Relaxed structures from a DFT study of Cl substituting for Si at the (114)[1-10] symmetric tilt grain boundary in C11b MoSi2

They can include metastable forms and reference structures, such as a clean host or a free molecule. Learned potentials proposed many of the starting structures, and made any amorphous part.

A periodic cell (1 Cl, 48 Mo and 95 Si atoms), relaxed in r2SCAN with the first 24 atoms held:
144
Lattice="6.792 -5.9819 0 6.792 5.9819 0 0 0 24.0344" pbc="T T T"
Si 7.597 -3.349 0.242
Si 5.333 2.633 0.242
Si 9.861 2.633 0.242
Mo 2.32 -0.952 0.492
Mo 6.848 -0.952 0.492
Mo 11.376 -0.952 0.492
Si 2.655 1.518 0.981
Si 7.183 1.518 0.981
Si 11.711 1.518 0.981
Si 4.716 -1.73 1.651
Si 9.244 -1.73 1.651
Si 6.98 4.252 1.651
Si 2.054 0.121 22.04
Si 6.582 0.121 22.04
Si 11.11 0.121 22.04
Si 6.552 -2.538 22.349
Si 4.288 3.444 22.349
Si 8.816 3.444 22.349
Mo 6.556 -5.119 22.925
Mo 4.292 0.863 22.925
Mo 8.82 0.863 22.925
Si 4.53 -1.563 23.307
Si 9.058 -1.563 23.307
Si 6.794 4.419 23.307
Mo 7.042 -5.202 2.054
Mo 4.777 0.781 2.054
Mo 9.306 0.781 2.054
Si 6.966 -2.635 2.546
Si 4.703 3.348 2.549
Si 9.23 3.348 2.55
Si 2.484 -0.05 2.998
Si 11.541 -0.052 2.997
Si 7.013 -0.049 2.996
Mo 4.735 -3.477 3.5
Mo 9.262 -3.476 3.501
Mo 7 2.507 3.502
Si 4.74 -0.9 4.034
Si 9.269 -0.9 4.036
Si 7.005 5.081 4.041
Si 7 -4.332 4.474
Si 4.735 1.652 4.473
Si 9.264 1.652 4.475
Mo 2.481 -1.769 4.982
Mo 7.007 -1.77 4.971
Mo 11.538 -1.77 4.978
Si 2.473 0.788 5.489
Si 7.007 0.79 5.484
Si 11.534 0.783 5.483
Si 4.741 -2.626 5.945
Si 9.269 -2.623 5.952
Si 7.006 3.363 5.96
Mo 4.74 -0.055 6.442
Mo 9.275 -0.053 6.446
Mo 0.214 -0.055 6.458
Si 7.005 -3.469 6.969
Si 4.743 2.516 6.978
Si 9.272 2.514 6.983
Si 7.008 -0.897 7.426
Si 11.536 -0.9 7.449
Si 2.471 -0.892 7.457
Mo 7.011 1.648 7.942
Mo 11.53 1.641 7.932
Mo 2.466 1.651 7.936
Si 4.732 -1.75 8.404
Si 9.268 -1.748 8.429
Si 7.002 4.242 8.462
Si 7.007 -5.187 8.903
Si 4.735 0.804 8.862
Si 9.296 0.789 8.882
Mo 6.987 -2.618 9.356
Mo 4.729 3.344 9.389
Mo 9.256 3.354 9.422
Si 7.049 -0.11 9.918
Si 2.457 -0.094 10.02
Si 11.551 -0.114 10.002
Si 4.801 -3.477 10.277
Si 9.242 -3.432 10.32
Si 7.016 2.549 10.322
Mo 4.772 -0.863 10.774
Mo 9.324 -0.895 10.851
Mo 7.026 5.138 10.907
Si 6.829 -4.359 11.301
Si 8.972 1.474 11.275
Si 4.473 1.573 11.265
Si 3.51 -2.673 12.043
Si 5.992 3.333 12.271
Si 8.562 -2.558 12.393
Mo 6.711 0.91 12.495
Mo 2.167 0.992 12.534
Mo 11.275 0.983 12.484
Cl 6.08 -1.442 12.586
Si 10.961 -1.482 13
Si 1.878 -1.513 13.092
Si 6.6 -4.3 13.725
Si 4.329 1.694 13.687
Si 8.863 1.721 13.681
Mo 4.298 -0.833 14.134
Mo 8.864 -0.753 14.127
Mo 6.54 5.191 14.095
Si 4.362 -3.332 14.553
Si 8.834 -3.343 14.632
Si 6.611 2.597 14.585
Si 11.091 0.05 15.047
Si 6.592 0.003 15.096
Si 2.06 0.056 15.056
Mo 4.331 3.458 15.549
Mo 8.842 3.48 15.531
Mo 6.595 -2.539 15.639
Si 6.58 -5.094 16.1
Si 4.323 0.877 16.084
Si 8.855 0.909 16.088
Si 4.332 -1.666 16.54
Si 8.857 -1.651 16.545
Si 6.583 4.32 16.524
Mo 2.062 1.758 17.042
Mo 6.585 1.759 17.025
Mo 11.104 1.765 17.026
Si 2.055 -0.794 17.541
Si 11.114 -0.792 17.534
Si 6.586 -0.797 17.554
Si 6.587 -3.358 18.01
Si 4.32 2.615 18.005
Si 8.849 2.615 18.008
Mo 13.374 0.048 18.505
Mo 4.314 0.051 18.51
Mo 8.85 0.056 18.512
Si 4.319 -2.52 19.035
Si 8.846 -2.521 19.038
Si 6.582 3.462 19.032
Si 2.054 0.895 19.504
Si 6.582 0.895 19.502
Si 11.111 0.897 19.498
Mo 2.057 -1.646 19.991
Mo 6.585 -1.647 20.001
Mo 11.115 -1.645 19.991
Si 6.584 -4.239 20.498
Si 4.321 1.744 20.497
Si 8.849 1.744 20.497
Si 4.314 -0.786 20.937
Si 8.844 -0.785 20.936
Si 6.578 5.195 20.937
Mo 4.33 -3.352 21.439
Mo 8.858 -3.353 21.44
Mo 6.594 2.631 21.438

A periodic cell (1 Cl, 48 Mo and 95 Si atoms), relaxed in r2SCAN with the first 24 atoms held:
144
Lattice="6.792 -5.9819 0 6.792 5.9819 0 0 0 24.0344" pbc="T T T"
Si 7.597 -3.349 0.242
Si 5.333 2.633 0.242
Si 9.861 2.633 0.242
Mo 2.32 -0.952 0.492
Mo 6.848 -0.952 0.492
Mo 11.376 -0.952 0.492
Si 2.655 1.518 0.981
Si 7.183 1.518 0.981
Si 11.711 1.518 0.981
Si 4.716 -1.73 1.651
Si 9.244 -1.73 1.651
Si 6.98 4.252 1.651
Si 2.054 0.121 22.04
Si 6.582 0.121 22.04
Si 11.11 0.121 22.04
Si 6.552 -2.538 22.349
Si 4.288 3.444 22.349
Si 8.816 3.444 22.349
Mo 6.556 -5.119 22.925
Mo 4.292 0.863 22.925
Mo 8.82 0.863 22.925
Si 4.53 -1.563 23.307
Si 9.058 -1.563 23.307
Si 6.794 4.419 23.307
Mo 7.045 -5.209 2.053
Mo 4.779 0.774 2.055
Mo 9.309 0.774 2.052
Si 6.968 -2.644 2.544
Si 4.704 3.339 2.548
Si 9.232 3.34 2.549
Si 2.487 -0.06 2.999
Si 7.015 -0.06 2.995
Si 11.545 -0.062 2.994
Mo 4.74 -3.488 3.497
Mo 9.267 -3.489 3.499
Mo 7.002 2.494 3.499
Si 4.744 -0.915 4.038
Si 9.275 -0.915 4.032
Si 7.009 5.065 4.038
Si 7.005 -4.349 4.47
Si 4.739 1.635 4.476
Si 9.268 1.635 4.469
Mo 2.485 -1.787 4.981
Mo 7.014 -1.79 4.967
Mo 11.544 -1.79 4.975
Si 2.48 0.77 5.494
Si 7.008 0.77 5.484
Si 11.543 0.764 5.479
Si 9.279 -2.649 5.949
Si 4.747 -2.644 5.951
Si 7.01 3.339 5.957
Mo 0.226 -0.081 6.449
Mo 9.282 -0.081 6.434
Mo 4.743 -0.078 6.453
Si 7.014 -3.496 6.962
Si 4.748 2.489 6.985
Si 9.279 2.469 6.966
Si 7.019 -0.929 7.414
Si 11.543 -0.926 7.445
Si 2.48 -0.926 7.452
Mo 7.014 1.614 7.939
Mo 11.542 1.619 7.927
Mo 2.481 1.615 7.951
Si 4.738 -1.78 8.432
Si 9.289 -1.81 8.412
Si 7.003 4.207 8.452
Si 7.018 -5.232 8.881
Si 9.33 0.72 8.868
Si 4.731 0.773 8.895
Mo 6.997 -2.662 9.326
Mo 4.745 3.321 9.383
Mo 9.258 3.3 9.414
Si 7.004 -0.158 9.871
Si 2.479 -0.124 9.998
Si 11.594 -0.124 10.011
Si 4.851 -3.516 10.288
Si 6.995 2.515 10.319
Si 9.202 -3.445 10.438
Mo 9.386 -0.982 10.773
Mo 4.736 -0.895 10.889
Mo 7.06 5.093 10.882
Si 8.909 1.343 11.231
Si 6.953 -4.394 11.257
Si 4.487 1.564 11.284
Si 3.266 -2.673 11.829
Si 6.05 3.362 12.3
Cl 7.656 -1.316 12.368
Mo 2.236 0.893 12.518
Mo 11.192 1.033 12.53
Mo 6.645 0.939 12.618
Si 5.495 -2.493 12.823
Si 10.971 -1.514 13.049
Si 1.877 -1.477 13.131
Si 6.79 -4.291 13.656
Si 4.353 1.726 13.676
Si 8.864 1.768 13.655
Mo 4.268 -0.763 14.12
Mo 6.524 5.229 14.1
Mo 8.874 -0.713 14.203
Si 8.897 -3.294 14.536
Si 6.594 2.624 14.615
Si 4.239 -3.359 14.66
Si 6.529 0.036 15.062
Si 2.063 0.08 15.076
Si 11.12 0.083 15.065
Mo 6.588 -2.494 15.539
Mo 4.326 3.496 15.555
Mo 8.816 3.495 15.552
Si 6.573 -5.049 16.077
Si 4.317 0.922 16.085
Si 8.833 0.93 16.113
Si 4.329 -1.627 16.533
Si 8.838 -1.637 16.544
Si 6.566 4.357 16.534
Mo 2.052 1.786 17.018
Mo 6.573 1.783 17.037
Mo 11.105 1.797 17.044
Si 2.045 -0.772 17.546
Si 6.581 -0.775 17.537
Si 11.104 -0.767 17.545
Si 6.582 -3.339 17.994
Si 4.311 2.636 18.011
Si 8.838 2.634 18.023
Mo 4.31 0.069 18.506
Mo 8.842 0.068 18.517
Mo 13.369 0.074 18.503
Si 4.316 -2.504 19.038
Si 8.843 -2.506 19.037
Si 6.575 3.479 19.037
Si 2.051 0.911 19.498
Si 6.575 0.907 19.505
Si 11.107 0.908 19.509
Mo 2.054 -1.633 19.992
Mo 6.583 -1.635 19.993
Mo 11.11 -1.635 19.994
Si 6.583 -4.227 20.495
Si 4.317 1.752 20.498
Si 8.845 1.753 20.502
Si 4.313 -0.778 20.936
Si 8.839 -0.778 20.939
Si 6.576 5.206 20.936
Mo 4.328 -3.346 21.439
Mo 8.856 -3.346 21.436
Mo 6.591 2.636 21.438

A periodic cell (48 Mo and 96 Si atoms), relaxed in r2SCAN with the first 24 atoms held:
144
Lattice="6.792 -5.9819 0 6.792 5.9819 0 0 0 24.0344" pbc="T T T"
Si 7.597 -3.349 0.242
Si 5.333 2.633 0.242
Si 9.861 2.633 0.242
Mo 2.32 -0.952 0.492
Mo 6.848 -0.952 0.492
Mo 11.376 -0.952 0.492
Si 2.655 1.518 0.981
Si 7.183 1.518 0.981
Si 11.711 1.518 0.981
Si 4.716 -1.73 1.651
Si 9.244 -1.73 1.651
Si 6.98 4.252 1.651
Si 2.054 0.121 22.04
Si 6.582 0.121 22.04
Si 11.11 0.121 22.04
Si 6.552 -2.538 22.349
Si 4.288 3.444 22.349
Si 8.816 3.444 22.349
Mo 6.556 -5.119 22.925
Mo 4.292 0.863 22.925
Mo 8.82 0.863 22.925
Si 4.53 -1.563 23.307
Si 9.058 -1.563 23.307
Si 6.794 4.419 23.307
Mo 7.051 -5.198 2.065
Mo 4.785 0.784 2.067
Mo 9.314 0.784 2.064
Si 6.975 -2.631 2.555
Si 4.71 3.351 2.558
Si 9.239 3.353 2.557
Si 2.495 -0.044 3.01
Si 7.023 -0.045 3.005
Si 11.551 -0.047 3.005
Mo 4.748 -3.47 3.512
Mo 9.275 -3.47 3.518
Mo 7.011 2.512 3.514
Si 4.754 -0.894 4.049
Si 9.284 -0.895 4.049
Si 7.018 5.087 4.051
Si 7.014 -4.325 4.487
Si 4.748 1.659 4.491
Si 9.278 1.659 4.485
Mo 2.498 -1.76 4.998
Mo 7.025 -1.761 4.994
Mo 11.552 -1.762 4.996
Si 2.493 0.802 5.517
Si 7.021 0.799 5.5
Si 11.553 0.791 5.498
Si 4.761 -2.611 5.967
Si 9.291 -2.612 5.978
Si 7.022 3.373 5.972
Mo 0.237 -0.045 6.475
Mo 4.763 -0.045 6.478
Mo 9.292 -0.045 6.47
Si 7.033 -3.467 6.986
Si 4.757 2.533 7.012
Si 9.295 2.518 6.988
Si 7.035 -0.886 7.447
Si 2.496 -0.88 7.469
Si 11.555 -0.888 7.475
Mo 2.49 1.664 7.984
Mo 7.033 1.669 7.952
Mo 11.566 1.662 7.952
Si 4.764 -1.734 8.455
Si 9.306 -1.747 8.484
Si 7.02 4.255 8.477
Si 7.04 -5.186 8.922
Si 4.747 0.817 8.914
Si 9.324 0.796 8.893
Mo 7.024 -2.591 9.436
Mo 4.748 3.369 9.424
Mo 9.297 3.363 9.437
Si 7.028 -0.046 9.918
Si 2.502 -0.079 10.028
Si 11.594 -0.097 10.043
Si 4.846 -3.502 10.296
Si 7.039 2.572 10.333
Si 9.257 -3.384 10.494
Mo 4.834 -0.865 10.884
Mo 9.317 -0.839 10.891
Mo 7.069 5.132 10.901
Si 6.984 -4.332 11.308
Si 9.04 1.521 11.254
Si 4.533 1.578 11.314
Si 3.41 -2.551 11.925
Si 7.266 -1.562 11.911
Si 6.022 3.356 12.286
Mo 6.801 0.942 12.449
Mo 2.259 0.877 12.519
Mo 11.252 1.063 12.535
Si 10.916 -1.494 12.942
Si 5.585 -2.552 13.009
Si 1.844 -1.504 13.129
Si 6.832 -4.412 13.702
Si 4.346 1.699 13.682
Si 8.871 1.742 13.66
Mo 4.245 -0.801 14.103
Mo 8.843 -0.749 14.056
Mo 6.504 5.165 14.11
Si 8.885 -3.281 14.454
Si 6.605 2.59 14.582
Si 4.207 -3.414 14.7
Si 6.562 -0.012 14.943
Si 11.076 0.016 15.036
Si 2.046 0.049 15.067
Mo 6.57 -2.539 15.518
Mo 4.322 3.454 15.53
Mo 8.816 3.47 15.552
Si 6.554 -5.095 16.086
Si 4.322 0.887 16.069
Si 8.814 0.875 16.064
Si 4.32 -1.653 16.527
Si 8.83 -1.665 16.471
Si 6.556 4.318 16.529
Mo 6.571 1.75 17.004
Mo 2.044 1.762 17.001
Mo 11.087 1.754 17.037
Si 2.038 -0.794 17.539
Si 6.579 -0.796 17.502
Si 11.089 -0.801 17.525
Si 6.574 -3.363 17.98
Si 4.305 2.613 17.985
Si 8.829 2.605 18.01
Mo 4.308 0.046 18.492
Mo 8.834 0.046 18.491
Mo 13.359 0.047 18.497
Si 4.309 -2.524 19.029
Si 8.837 -2.521 19.013
Si 6.569 3.456 19.025
Si 2.046 0.899 19.482
Si 6.574 0.888 19.488
Si 11.098 0.885 19.503
Mo 11.106 -1.651 19.983
Mo 2.049 -1.648 19.986
Mo 6.578 -1.649 19.979
Si 6.579 -4.238 20.49
Si 4.315 1.742 20.489
Si 8.841 1.74 20.493
Si 4.311 -0.787 20.93
Si 8.836 -0.789 20.927
Si 6.573 5.194 20.932
Mo 4.325 -3.354 21.435
Mo 8.854 -3.353 21.428
Mo 6.589 2.628 21.432

A periodic cell (1 Cl, 48 Mo and 95 Si atoms), relaxed in r2SCAN with the first 24 atoms held:
144
Lattice="6.792 -5.9819 0 6.792 5.9819 0 0 0 24.0344" pbc="T T T"
Si 7.597 -3.349 0.242
Si 5.333 2.633 0.242
Si 9.861 2.633 0.242
Mo 2.32 -0.952 0.492
Mo 6.848 -0.952 0.492
Mo 11.376 -0.952 0.492
Si 2.655 1.518 0.981
Si 7.183 1.518 0.981
Si 11.711 1.518 0.981
Si 4.716 -1.73 1.651
Si 9.244 -1.73 1.651
Si 6.98 4.252 1.651
Si 2.054 0.121 22.04
Si 6.582 0.121 22.04
Si 11.11 0.121 22.04
Si 6.552 -2.538 22.349
Si 4.288 3.444 22.349
Si 8.816 3.444 22.349
Mo 6.556 -5.119 22.925
Mo 4.292 0.863 22.925
Mo 8.82 0.863 22.925
Si 4.53 -1.563 23.307
Si 9.058 -1.563 23.307
Si 6.794 4.419 23.307
Mo 7.047 -5.2 2.058
Mo 4.782 0.782 2.06
Mo 9.311 0.782 2.06
Si 6.971 -2.634 2.548
Si 4.708 3.35 2.553
Si 9.235 3.35 2.553
Si 2.49 -0.049 3.002
Si 7.018 -0.048 3.001
Si 11.548 -0.048 3.001
Mo 4.744 -3.473 3.508
Mo 9.269 -3.473 3.509
Mo 7.006 2.508 3.505
Si 4.747 -0.897 4.042
Si 9.279 -0.897 4.042
Si 7.013 5.08 4.045
Si 7.008 -4.331 4.478
Si 4.743 1.655 4.48
Si 9.273 1.655 4.479
Mo 2.494 -1.765 4.985
Mo 7.018 -1.766 4.986
Mo 11.543 -1.766 4.986
Si 2.484 0.79 5.495
Si 7.017 0.8 5.496
Si 11.547 0.789 5.494
Si 4.751 -2.62 5.963
Si 9.281 -2.62 5.964
Si 7.018 3.352 5.978
Mo 0.228 -0.051 6.464
Mo 9.289 -0.051 6.458
Mo 4.754 -0.05 6.463
Si 7.017 -3.472 6.98
Si 4.761 2.522 6.989
Si 9.277 2.518 6.988
Si 7.024 -0.908 7.415
Si 2.492 -0.898 7.457
Si 11.547 -0.899 7.46
Mo 7.019 1.69 7.913
Mo 2.48 1.647 7.959
Mo 11.554 1.641 7.958
Si 4.746 -1.751 8.446
Si 9.289 -1.752 8.442
Si 7.021 4.233 8.453
Si 7.027 -5.208 8.908
Si 4.706 0.799 8.889
Si 9.339 0.789 8.89
Mo 7.006 -2.648 9.383
Mo 4.742 3.35 9.404
Mo 9.29 3.358 9.399
Si 2.491 -0.116 10.012
Si 11.592 -0.118 10.016
Si 4.77 -3.47 10.345
Si 7.074 2.592 10.348
Si 9.313 -3.461 10.351
Cl 7.027 -0.387 10.373
Mo 4.756 -0.89 10.905
Mo 9.375 -0.905 10.897
Mo 7.066 5.108 10.899
Si 6.83 -4.402 11.296
Si 4.541 1.568 11.303
Si 9.104 1.576 11.293
Si 3.76 -2.635 12.295
Si 8.355 -2.62 12.339
Si 6.005 3.356 12.277
Mo 2.225 0.938 12.508
Mo 11.29 0.937 12.506
Mo 6.686 0.957 12.572
Si 1.871 -1.545 13.029
Si 10.909 -1.53 12.991
Si 6.413 -1.583 13.12
Si 6.605 -4.275 13.68
Si 4.357 1.694 13.69
Si 8.84 1.71 13.685
Mo 4.257 -0.81 14.111
Mo 8.803 -0.791 14.114
Mo 6.532 5.186 14.088
Si 4.338 -3.372 14.591
Si 8.887 -3.37 14.603
Si 6.605 2.625 14.59
Si 2.03 0.036 15.04
Si 11.095 0.033 15.033
Si 6.563 0.052 15.049
Mo 6.576 -2.517 15.54
Mo 4.311 3.469 15.541
Mo 8.839 3.467 15.543
Si 6.571 -5.092 16.079
Si 4.307 0.888 16.084
Si 8.838 0.895 16.085
Si 4.311 -1.661 16.527
Si 8.844 -1.659 16.526
Si 6.577 4.321 16.52
Mo 2.04 1.761 17.023
Mo 6.569 1.763 17.028
Mo 11.101 1.762 17.021
Si 2.046 -0.795 17.535
Si 6.574 -0.794 17.538
Si 11.104 -0.793 17.533
Si 6.575 -3.371 18.012
Si 4.311 2.617 18.001
Si 8.838 2.615 18.004
Mo 4.308 0.05 18.498
Mo 8.837 0.051 18.498
Mo 13.365 0.051 18.496
Si 4.31 -2.52 19.03
Si 8.84 -2.52 19.031
Si 6.574 3.462 19.03
Si 2.047 0.894 19.498
Si 6.575 0.896 19.498
Si 11.103 0.894 19.498
Mo 2.052 -1.646 19.987
Mo 6.58 -1.646 19.987
Mo 11.108 -1.646 19.986
Si 6.58 -4.239 20.497
Si 4.316 1.744 20.495
Si 8.844 1.744 20.496
Si 4.311 -0.787 20.934
Si 8.839 -0.787 20.934
Si 6.575 5.195 20.933
Mo 4.327 -3.352 21.433
Mo 8.855 -3.353 21.433
Mo 6.59 2.63 21.433

A periodic cell (1 Cl, 48 Mo and 95 Si atoms), relaxed in r2SCAN with the first 24 atoms held:
144
Lattice="6.792 -5.9819 0 6.792 5.9819 0 0 0 24.0344" pbc="T T T"
Si 7.597 -3.349 0.242
Si 5.333 2.633 0.242
Si 9.861 2.633 0.242
Mo 2.32 -0.952 0.492
Mo 6.848 -0.952 0.492
Mo 11.376 -0.952 0.492
Si 2.655 1.518 0.981
Si 7.183 1.518 0.981
Si 11.711 1.518 0.981
Si 4.716 -1.73 1.651
Si 9.244 -1.73 1.651
Si 6.98 4.252 1.651
Si 2.054 0.121 22.04
Si 6.582 0.121 22.04
Si 11.11 0.121 22.04
Si 6.552 -2.538 22.349
Si 4.288 3.444 22.349
Si 8.816 3.444 22.349
Mo 6.556 -5.119 22.925
Mo 4.292 0.863 22.925
Mo 8.82 0.863 22.925
Si 4.53 -1.563 23.307
Si 9.058 -1.563 23.307
Si 6.794 4.419 23.307
Mo 7.027 -5.202 2.052
Mo 4.763 0.778 2.053
Mo 9.291 0.778 2.052
Si 6.955 -2.635 2.548
Si 4.69 3.347 2.546
Si 9.218 3.346 2.545
Si 6.995 -0.052 2.997
Si 11.523 -0.05 2.996
Si 2.468 -0.05 2.995
Mo 4.714 -3.476 3.501
Mo 9.244 -3.476 3.501
Mo 6.979 2.505 3.499
Si 4.717 -0.902 4.037
Si 9.243 -0.902 4.039
Si 6.978 5.082 4.033
Si 6.973 -4.329 4.473
Si 9.238 1.647 4.468
Si 4.711 1.651 4.473
Mo 2.452 -1.769 4.97
Mo 6.979 -1.769 4.976
Mo 11.508 -1.77 4.971
Si 2.445 0.791 5.481
Si 6.972 0.783 5.484
Si 11.497 0.789 5.486
Si 6.969 3.359 5.947
Si 4.708 -2.621 5.953
Si 9.236 -2.62 5.952
Mo 0.176 -0.052 6.439
Mo 4.706 -0.057 6.453
Mo 9.233 -0.055 6.452
Si 9.224 2.499 6.948
Si 6.964 -3.46 6.983
Si 4.703 2.516 6.973
Si 2.434 -0.898 7.421
Si 11.489 -0.896 7.44
Si 6.965 -0.9 7.453
Mo 6.967 1.639 7.929
Mo 2.431 1.651 7.919
Mo 11.471 1.652 7.939
Si 4.699 -1.758 8.441
Si 6.945 4.232 8.413
Si 9.221 -1.746 8.456
Si 6.941 -5.179 8.866
Si 4.711 0.788 8.888
Si 9.216 0.79 8.896
Mo 6.945 -2.63 9.387
Mo 4.694 3.349 9.359
Mo 9.198 3.364 9.378
Si 2.423 -0.03 9.895
Si 6.967 -0.129 10.005
Si 11.438 -0.11 9.971
Si 4.704 -3.443 10.348
Si 9.28 -3.437 10.307
Si 6.956 2.498 10.299
Mo 6.942 5.122 10.793
Mo 4.657 -0.883 10.869
Mo 9.252 -0.868 10.904
Si 6.799 -4.428 11.27
Si 4.556 1.599 11.292
Si 9.107 1.602 11.291
Si 2.197 -1.64 11.736
Si 8.313 -2.699 12.298
Si 6.13 3.357 12.32
Mo 2.298 0.899 12.398
Si 4.037 -2.667 12.517
Mo 6.802 0.922 12.476
Mo 11.292 0.899 12.494
Si 10.97 -1.598 12.994
Si 6.475 -1.524 12.981
Si 6.641 -4.311 13.689
Si 4.372 1.699 13.697
Si 8.922 1.706 13.685
Mo 4.465 -0.794 14.133
Mo 8.861 -0.82 14.073
Mo 6.487 5.127 14.088
Cl 2.059 -0.454 14.466
Si 8.92 -3.397 14.611
Si 6.667 2.595 14.573
Si 4.422 -3.42 14.678
Si 6.645 0.027 15.06
Si 11.148 0.008 15.051
Mo 4.368 3.465 15.544
Mo 6.634 -2.527 15.559
Mo 8.897 3.384 15.613
Si 6.649 -5.115 16.093
Si 4.339 0.889 16.093
Si 8.887 0.86 16.087
Si 8.895 -1.679 16.535
Si 6.616 4.315 16.543
Si 4.373 -1.66 16.56
Mo 11.146 1.741 17.042
Mo 6.618 1.752 17.022
Mo 2.087 1.796 17.083
Si 2.084 -0.777 17.524
Si 6.618 -0.803 17.542
Si 11.144 -0.807 17.541
Si 6.619 -3.371 18.015
Si 4.344 2.612 18.009
Si 8.877 2.616 18.016
Mo 4.353 0.047 18.518
Mo 8.872 0.048 18.506
Mo 13.387 0.045 18.52
Si 4.339 -2.525 19.038
Si 8.867 -2.534 19.027
Si 6.604 3.459 19.031
Si 2.072 0.897 19.501
Si 6.604 0.893 19.502
Si 11.129 0.888 19.512
Mo 2.074 -1.646 19.991
Mo 6.6 -1.646 19.999
Mo 11.131 -1.648 19.999
Si 6.598 -4.238 20.5
Si 4.333 1.744 20.499
Si 8.861 1.741 20.498
Si 4.327 -0.785 20.937
Si 8.854 -0.791 20.935
Si 6.588 5.196 20.938
Mo 4.337 -3.353 21.443
Mo 8.865 -3.354 21.447
Mo 6.604 2.629 21.438

A periodic cell (1 Cl, 48 Mo and 95 Si atoms), relaxed in r2SCAN with the first 24 atoms held:
144
Lattice="6.792 -5.9819 0 6.792 5.9819 0 0 0 24.0344" pbc="T T T"
Si 7.597 -3.349 0.242
Si 5.333 2.633 0.242
Si 9.861 2.633 0.242
Mo 2.32 -0.952 0.492
Mo 6.848 -0.952 0.492
Mo 11.376 -0.952 0.492
Si 2.655 1.518 0.981
Si 7.183 1.518 0.981
Si 11.711 1.518 0.981
Si 4.716 -1.73 1.651
Si 9.244 -1.73 1.651
Si 6.98 4.252 1.651
Si 2.054 0.121 22.04
Si 6.582 0.121 22.04
Si 11.11 0.121 22.04
Si 6.552 -2.538 22.349
Si 4.288 3.444 22.349
Si 8.816 3.444 22.349
Mo 6.556 -5.119 22.925
Mo 4.292 0.863 22.925
Mo 8.82 0.863 22.925
Si 4.53 -1.563 23.307
Si 9.058 -1.563 23.307
Si 6.794 4.419 23.307
Mo 7.06 -5.199 2.059
Mo 4.796 0.782 2.06
Mo 9.324 0.783 2.061
Si 6.982 -2.633 2.554
Si 4.718 3.349 2.554
Si 9.246 3.348 2.555
Si 2.506 -0.051 3.002
Si 7.034 -0.049 3.005
Si 11.562 -0.048 3.005
Mo 4.76 -3.475 3.51
Mo 9.288 -3.476 3.505
Mo 7.024 2.506 3.508
Si 4.77 -0.901 4.046
Si 9.299 -0.899 4.048
Si 7.035 5.08 4.042
Si 7.029 -4.33 4.482
Si 4.766 1.651 4.484
Si 9.294 1.651 4.487
Mo 2.516 -1.771 4.989
Mo 7.042 -1.77 4.988
Mo 11.573 -1.768 4.986
Si 2.516 0.786 5.49
Si 7.043 0.788 5.503
Si 11.572 0.788 5.504
Si 4.781 -2.624 5.973
Si 9.312 -2.621 5.963
Si 7.047 3.359 5.968
Mo 0.261 -0.056 6.457
Mo 4.787 -0.059 6.466
Mo 9.316 -0.051 6.466
Si 7.054 -3.464 6.989
Si 4.792 2.517 6.986
Si 9.32 2.512 7.005
Si 2.53 -0.903 7.458
Si 7.054 -0.894 7.463
Si 11.585 -0.89 7.468
Mo 2.534 1.644 7.928
Mo 7.058 1.646 7.96
Mo 11.587 1.649 7.976
Si 4.788 -1.756 8.477
Si 9.327 -1.742 8.45
Si 7.066 4.232 8.457
Si 7.065 -5.215 8.864
Si 4.805 0.792 8.894
Si 9.339 0.784 8.916
Mo 7.06 -2.628 9.402
Mo 9.313 3.349 9.431
Mo 4.794 3.365 9.387
Si 2.551 -0.108 9.973
Si 7.068 -0.115 10.022
Si 11.61 -0.114 10.067
Si 9.389 -3.439 10.303
Si 7.061 2.555 10.339
Si 4.88 -3.474 10.373
Mo 4.832 -0.859 10.901
Mo 9.371 -0.884 10.894
Mo 7.122 5.112 10.879
Si 7.083 -4.422 11.174
Si 9.037 1.53 11.281
Si 4.619 1.595 11.257
Si 3.631 -2.607 12.152
Si 8.34 -2.647 12.265
Si 6.042 3.417 12.281
Mo 2.431 0.941 12.387
Mo 6.73 0.997 12.524
Mo 11.099 0.961 12.62
Si 6.436 -1.449 12.918
Si 1.853 -1.452 13.036
Si 10.897 -1.534 12.989
Cl 6.339 -4.286 13.643
Si 4.413 1.739 13.649
Si 8.83 1.739 13.673
Mo 4.277 -0.806 14.062
Mo 8.776 -0.778 14.078
Mo 6.465 5.217 14.113
Si 8.949 -3.363 14.556
Si 4.165 -3.306 14.623
Si 6.596 2.651 14.577
Si 6.545 0.024 15.031
Si 2.015 0.069 14.991
Si 11.015 0.036 15.069
Mo 6.53 -2.519 15.531
Mo 4.297 3.473 15.535
Mo 8.79 3.505 15.552
Si 4.29 0.896 16.058
Si 8.799 0.904 16.076
Si 6.532 -5.129 16.156
Si 8.788 -1.657 16.492
Si 4.299 -1.65 16.522
Si 6.544 4.325 16.533
Mo 2.012 1.766 16.991
Mo 6.55 1.769 17.013
Mo 11.07 1.771 17.02
Si 2.025 -0.779 17.525
Si 6.555 -0.799 17.511
Si 11.071 -0.792 17.54
Si 6.551 -3.353 17.989
Si 4.293 2.619 17.995
Si 8.811 2.624 18.006
Mo 4.291 0.059 18.481
Mo 8.818 0.054 18.489
Mo 13.343 0.054 18.513
Si 4.292 -2.514 19.03
Si 8.824 -2.516 19.019
Si 6.558 3.465 19.031
Si 2.033 0.898 19.492
Si 6.561 0.896 19.492
Si 11.084 0.897 19.502
Mo 2.041 -1.641 19.984
Mo 6.567 -1.643 19.978
Mo 11.094 -1.645 19.983
Si 6.571 -4.235 20.496
Si 4.308 1.745 20.493
Si 8.832 1.744 20.495
Si 4.305 -0.783 20.929
Si 8.828 -0.785 20.93
Si 6.566 5.193 20.941
Mo 4.32 -3.35 21.43
Mo 8.848 -3.351 21.425
Mo 6.584 2.63 21.431
